Relaxed structures from a DFT study of gaseous Ta(NtBu)(NH2)2; name: diamido(tert-butylimido)tantalum

They can include metastable forms and fragments. An ion may have rearranged or come apart. Learned potentials proposed many of the starting structures.

The neutral form of Ta(NtBu)(NH2)2 (4 C, 13 H, 3 N and 1 Ta atoms, doublet), relaxed in ωB97X-D3(BJ):
21
pbc="F F F"
Ta -1.646 -1.307 0.304
C 2.068 -0.162 -0.563
C 0.84 0.667 -0.159
C 1.125 1.422 1.148
C 0.489 1.663 -1.274
N -0.276 -0.223 0.039
H 1.866 -0.714 -1.495
H 2.31 -0.894 0.223
H 2.946 0.486 -0.722
H 0.24 2.005 1.451
H 1.976 2.114 1.032
H 1.362 0.71 1.955
H 0.274 1.127 -2.211
H 1.321 2.364 -1.453
H -0.405 2.244 -0.998
N -2.37 -1.29 2.175
H -2.013 -0.722 2.931
H -3.144 -1.842 2.523
N -2.211 -2.346 -1.316
H -2.973 -3.012 -1.361
H -1.779 -2.289 -2.229

The cation of Ta(NtBu)(NH2)2 (4 C, 13 H, 3 N and 1 Ta atoms, charge +1, singlet), relaxed in ωB97X-D3(BJ):
21
pbc="F F F"
Ta -2.006 -0.924 -0.471
C 1.765 0.003 -0.7
C 0.629 0.803 -0.051
C 0.829 0.916 1.464
C 0.491 2.187 -0.696
N -0.616 0.08 -0.286
H 1.605 -0.094 -1.785
H 1.837 -1.002 -0.257
H 2.725 0.517 -0.541
H -0.001 1.471 1.928
H 1.764 1.455 1.682
H 0.895 -0.082 1.925
H 0.321 2.102 -1.78
H 1.415 2.764 -0.539
H -0.343 2.749 -0.246
N -2.519 -1.373 1.353
H -2.09 -0.999 2.191
H -3.102 -2.167 1.602
N -1.354 -2.468 -1.462
H -0.42 -2.569 -1.842
H -1.823 -3.369 -1.488

The anion of Ta(NtBu)(NH2)2 (4 C, 13 H, 3 N and 1 Ta atoms, charge -1, singlet), relaxed in ωB97X-D3(BJ):
21
pbc="F F F"
Ta -1.573 -1.457 -0.106
C 2.153 0.04 -0.138
C 0.785 0.726 0.042
C 0.742 1.417 1.419
C 0.599 1.786 -1.061
N -0.255 -0.247 -0.043
H 2.191 -0.463 -1.117
H 2.285 -0.731 0.637
H 2.986 0.765 -0.073
H -0.24 1.896 1.561
H 1.534 2.182 1.522
H 0.87 0.664 2.214
H 0.627 1.301 -2.05
H 1.384 2.563 -1.021
H -0.388 2.264 -0.95
N -2.451 -1.803 1.692
H -2.19 -1.353 2.558
H -3.213 -2.443 1.865
N -1.889 -2.223 -1.961
H -1.371 -1.971 -2.791
H -2.588 -2.912 -2.2
